Relaxed structures from a DFT study of the gas-phase ligand exchange MoO2I2 + AlCl3 → MoO2ClI + AlCl2I

They can include metastable forms and fragments. Learned potentials proposed many of the starting structures.

A free molecule (2 I, 1 Mo and 2 O atoms, singlet), relaxed in ωB97X-D3(BJ):
5
pbc="F F F"
Mo 0.178 -0.013 0.054
I -0.687 1.671 -1.683
I -1.721 -1.491 0.953
O 1.344 -0.968 -0.637
O 0.885 0.802 1.313

The reactants' complex (1 Al, 3 Cl, 2 I, 1 Mo and 2 O atoms, singlet), relaxed in ωB97X-D3(BJ):
9
pbc="F F F"
Mo -0.344 -1.34 -0.185
I -2.524 -1.088 -1.485
I -0.503 -2.068 2.254
O 0.222 -2.727 -0.855
O 0.901 -0.177 -0.549
Al 0.707 1.564 0.045
Cl 0.567 2.795 -1.636
Cl 2.198 1.902 1.469
Cl -1.226 1.14 0.942

An intermediate (1 Al, 3 Cl, 2 I, 1 Mo and 2 O atoms, singlet), relaxed in ωB97X-D3(BJ):
9
pbc="F F F"
Mo 0.988 -0.865 0.923
I 0.729 -0.517 3.491
I -0.403 -1.481 -1.362
O 2.278 0.029 0.42
O 1.511 -2.442 0.938
Al -1.208 0.989 -1.269
Cl 0.159 2.154 -2.322
Cl -0.815 1.058 0.89
Cl -3.24 1.075 -1.708
